Relaxed surfaces of MnGaNi3 (Immm)

Miller indices refer to the conventional cell with roughly a = 18.8 Å, b = 3.8 Å, c = 6.6 Å. A slab's termination, or an adsorbate's site, needn't be the most stable one. Unless it was free, the lattice is the bulk crystal's, which may come from another functional.

A (100) slab (8 Ga, 8 Mn and 24 Ni atoms, net moment 39.6 μB), relaxed in r2SCAN with the first 16 atoms held:
40
Lattice="3.6988 0 0 0 6.755 0 0 0 30.9949" pbc="T T F"
Ga 0 0 12.604
Ni 1.849 1.69 12.645
Ni 1.849 5.065 12.645
Mn 0 3.377 12.657
Mn 1.849 0 14.521
Ni 0 1.687 14.533
Ni 0 5.067 14.533
Ga 1.849 3.377 14.574
Ga 0 0 16.438
Ni 1.849 1.664 16.421
Ni 1.849 5.091 16.421
Mn 0 3.377 16.488
Ni 1.849 0 18.23
Ni 0 1.659 18.23
Ni 1.849 3.377 18.23
Ni 0 5.096 18.23
Mn 1.849 0 7.111
Ga 1.849 3.377 7.077
Ni 0 1.838 7.281
Ni 0 4.917 7.281
Ni 0 0 8.865
Ni 1.849 1.709 8.942
Ni 1.849 5.046 8.942
Ni 0 3.377 9.048
Mn 1.849 0 10.682
Ga 1.849 3.377 10.743
Ni 0 1.68 10.765
Ni 0 5.075 10.765
Ga 0 0 20.017
Ni 1.849 1.676 20.037
Mn 0 3.377 19.974
Ni 1.849 5.078 20.037
Mn 1.849 0 21.89
Ni 0 1.71 21.925
Ga 1.849 3.377 21.943
Ni 0 5.045 21.925
Ni 1.849 1.574 23.701
Ni 1.849 5.181 23.701
Ga 0 0 23.912
Mn 0 3.377 23.939

A (100) slab (8 Ga, 8 Mn and 24 Ni atoms, net moment 39.5 μB), relaxed in r2SCAN:
40
Lattice="3.6988 0 0 0 6.755 0 0 0 30.9774" pbc="T T F"
Mn 1.849 0 7.014
Ga 1.849 3.377 7.127
Ni 0 1.805 7.286
Ni 0 4.95 7.286
Ga 0 0 9.002
Ni 1.849 1.648 9.044
Ni 1.849 5.107 9.044
Mn 0 3.377 9.153
Ni 0 1.637 10.846
Ni 1.849 3.377 10.85
Ni 0 5.118 10.846
Ni 1.849 0 10.852
Ga 0 0 12.646
Mn 0 3.377 12.579
Ni 1.849 1.665 12.658
Ni 1.849 5.09 12.658
Ni 0 1.69 14.544
Ga 1.849 3.377 14.502
Ni 0 5.065 14.544
Mn 1.849 0 14.556
Ni 1.849 1.688 16.434
Mn 0 3.377 16.421
Ni 1.849 5.067 16.434
Ga 0 0 16.476
Ni 0 1.712 18.319
Ga 1.849 3.377 18.331
Ni 0 5.043 18.319
Mn 1.849 0 18.398
Ni 0 0 20.128
Ni 1.849 1.74 20.131
Ni 0 3.377 20.126
Ni 1.849 5.015 20.131
Mn 1.849 0 21.824
Ni 0 1.73 21.933
Ni 0 5.025 21.933
Ga 1.849 3.377 21.975
Ni 1.849 1.572 23.691
Ni 1.849 5.183 23.691
Ga 0 0 23.85
Mn 0 3.377 23.963

A (411) slab (16 Ga, 16 Mn and 48 Ni atoms, net moment 81.2 μB), relaxed in r2SCAN with the first 30 atoms held:
80
Lattice="7.7014 0 0 -0.2977 11.324 0 0 0 24.7924" pbc="T T F"
Ni 3.231 9.009 10.452
Mn 2.962 2.11 10.594
Ni 2.348 6.595 10.747
Ga 1.776 10.933 10.825
Ni 1.48 4.113 11.004
Ni 0.888 8.536 11.128
Ni 0.594 1.635 11.253
Ga 0 6.138 11.431
Ni 7.13 10.476 11.51
Mn 6.813 3.637 11.662
Ni 6.247 8.063 11.805
Ga 5.925 1.137 11.893
Ni 5.354 5.652 12.096
Mn 4.739 9.963 12.126
Ni 4.445 3.182 12.335
Ni 3.851 7.606 12.458
Ni 3.554 0.706 12.581
Mn 2.962 5.249 12.789
Ni 2.348 9.56 12.82
Ga 2.074 2.751 13.022
Ni 1.455 7.15 13.111
Mn 1.186 0.251 13.253
Ni 0.571 4.736 13.406
Ga 0 9.074 13.484
Ni 7.405 2.254 13.663
Ni 6.813 6.677 13.787
Ni 6.221 11.1 13.911
Ga 5.925 4.279 14.09
Ni 5.354 8.617 14.169
Mn 5.037 1.779 14.321
Ni 7.327 11.305 7.336
Ni 6.946 4.357 7.428
Mn 6.538 8.977 7.476
Ni 6.094 1.946 7.655
Ga 5.662 6.46 7.69
Mn 4.638 3.984 7.813
Ni 4.97 10.865 7.889
Ga 3.746 1.434 8.059
Ni 4.178 8.436 8.163
Ni 3.324 6.055 8.441
Ni 2.66 10.38 8.476
Ni 2.403 3.46 8.667
Ga 1.809 8.027 8.651
Ni 1.521 0.996 8.888
Mn 0.938 5.503 8.873
Ga 0.075 2.958 9.176
Ni 0.353 9.893 9.165
Ni 7.198 7.504 9.409
Mn 6.811 0.493 9.52
Ni 6.244 5.026 9.67
Ni 5.643 9.454 9.804
Ni 5.313 2.582 9.911
Ni 4.398 0.106 10.154
Mn 4.782 7.105 10.151
Ga 3.867 4.611 10.354
Ni 4.483 6.222 14.457
Ga 3.831 10.603 14.561
Ni 3.586 3.776 14.752
Mn 2.917 8.108 14.762
Ni 2.676 1.313 15.003
Ni 2.06 5.753 15.105
Ni 1.457 10.183 15.245
Mn 1.167 3.425 15.471
Ni 0.504 7.704 15.513
Ga 0.221 0.93 15.737
Ni 7.349 5.314 15.723
Ni 6.496 2.898 16.013
Mn 6.764 9.705 16.036
Ni 5.598 0.414 16.244
Ga 5.901 7.178 16.281
Ni 5.069 4.835 16.399
Ni 4.382 9.151 16.473
Ni 3.53 6.78 16.748
Ga 4.28 2.434 16.853
Ni 2.814 4.348 16.987
Mn 3.074 11.216 17.104
Ni 1.929 1.914 17.239
Ga 2.041 8.732 17.223
Mn 1.169 6.171 17.387
Ni 0.761 10.842 17.483

A (301) slab (12 Ga, 12 Mn and 36 Ni atoms, net moment 59.7 μB), relaxed in r2SCAN with the first 22 atoms held:
60
Lattice="3.6988 0 0 1.8494 13.7404 0 0 0 27.6677" pbc="T T F"
Ni 3.699 9.927 11.403
Mn 3.699 7.361 11.703
Ni 3.699 4.917 11.826
Ga 3.699 2.484 12.027
Ni 1.849 13.693 12.291
Mn 1.849 11.18 12.533
Ni 1.849 8.67 12.81
Ni 1.849 6.185 12.987
Ni 1.849 3.699 13.163
Mn 1.849 1.189 13.44
Ni 3.699 12.416 13.682
Ga 3.699 9.885 13.947
Ni 3.699 7.452 14.148
Mn 3.699 5.008 14.271
Ni 3.699 2.442 14.571
Ga 1.849 13.635 14.854
Ni 1.849 11.124 15.058
Ni 1.849 8.675 15.268
Ni 1.849 6.226 15.478
Ga 1.849 3.716 15.682
Ni 1.849 1.168 15.965
Mn 3.699 12.342 16.265
Mn 3.699 2.472 7.14
Ni 1.849 13.64 7.357
Ga 1.849 11.228 7.5
Mn 1.849 6.249 7.883
Ni 1.849 8.757 7.889
Ni 1.849 1.226 8.329
Ni 1.849 3.67 8.409
Ni 3.699 12.456 8.541
Mn 3.699 9.972 8.847
Ni 3.699 7.439 9.096
Ga 3.699 4.934 9.338
Ni 3.699 2.478 9.589
Mn 3.699 0.045 9.709
Ni 1.849 11.221 10.037
Ga 1.849 8.667 10.318
Ni 1.849 6.127 10.464
Ni 1.849 3.701 10.771
Ni 1.849 1.246 10.899
Ga 3.699 12.482 11.105
Ni 3.699 9.899 16.398
Ga 3.699 7.462 16.594
Ni 3.699 4.923 16.849
Mn 3.699 2.418 17.103
Ni 1.849 13.656 17.365
Ni 1.849 11.162 17.562
Ni 1.849 8.68 17.694
Mn 1.849 6.15 17.961
Ni 1.849 3.69 18.327
Ga 1.849 1.138 18.612
Ni 3.699 12.444 18.739
Mn 3.699 9.982 18.872
Ni 3.699 7.44 19.138
Ni 3.699 2.422 19.494
Ga 3.699 4.868 19.484
Ni 1.849 13.667 19.717
Ni 1.849 11.219 19.923
Ga 1.849 8.673 20.183
Ni 1.849 6.255 20.291

A (101) slab (8 Ga, 8 Mn and 24 Ni atoms, net moment 40.1 μB), relaxed in r2SCAN with the first 14 atoms held:
40
Lattice="3.6988 0 0 1.8494 9.8762 0 0 0 26.6429" pbc="T T F"
Ni 1.849 6.361 11.251
Mn 1.849 0.674 11.522
Ni 3.699 4.596 11.918
Ga 1.849 8.751 12.177
Ni 1.849 2.898 12.542
Mn 3.699 6.95 12.832
Ni 3.699 1.196 13.155
Ga 1.849 5.149 13.488
Ni 3.699 9.291 13.779
Ni 3.699 3.465 14.1
Ni 1.849 7.516 14.422
Ga 1.849 1.782 14.713
Ni 3.699 5.734 15.046
Mn 1.849 9.857 15.369
Ga 1.849 2.846 7.269
Ni 3.699 6.856 7.609
Ni 3.699 1.181 7.775
Ni 1.849 5.182 8.167
Ga 3.699 9.345 8.242
Ni 3.699 3.457 8.658
Mn 1.849 7.592 8.977
Ni 1.849 1.665 9.319
Ga 3.699 5.739 9.715
Ni 3.699 0.009 9.908
Mn 1.849 3.923 10.333
Ni 3.699 8.146 10.608
Ni 3.699 2.302 10.903
Ni 1.849 4.034 15.668
Ga 3.699 8.064 16.029
Ni 3.699 2.335 16.27
Mn 1.849 6.285 16.675
Ni 1.849 0.571 16.952
Ni 3.699 4.625 17.264
Ni 1.849 8.653 17.637
Mn 1.849 2.96 17.91
Ni 3.699 6.866 18.256
Ga 3.699 1.179 18.492
Ni 1.849 5.249 18.833
Mn 3.699 9.155 19.136
Ni 3.699 3.669 19.375
